Relaxed structures: AgIn with Ni on 5 of 10 Ag sites and Bi on 1 of 10 In sites

The cell and atoms relaxed within their starting symmetry. The learned potential PET-MAD chose the sites of any additives.

The crystal (Ag5BiIn9Ni5), relaxed in r2SCAN:
20
Lattice="6.8936 0.2274 -0.0263 -2.5588 7.7931 -0.6147 -1.3796 -1.24 7.0182" pbc="T T T"
Ag -2.466 7.314 -0.27
In 3.256 4.91 0.209
Ag 2.602 1.071 0.675
In -0.112 5.709 0.734
Ag -0.991 2.124 1.09
Ni 1.274 3.468 1.725
Ni -2.407 6.116 2.129
In 4.766 -0.011 2.331
In 3.563 2.983 2.609
In 0.956 1.023 2.961
Ni -0.026 6.838 3.082
In -0.665 4.272 3.358
In 2.198 5.487 3.519
Ni -1.309 1.859 3.877
Ni 1.471 3.119 4.554
In -2.24 6.811 4.57
Bi 3.422 1.05 5.286
Ag 4.065 4.049 5.295
Ag 0.345 5.731 5.751
In -0.359 1.953 6.205
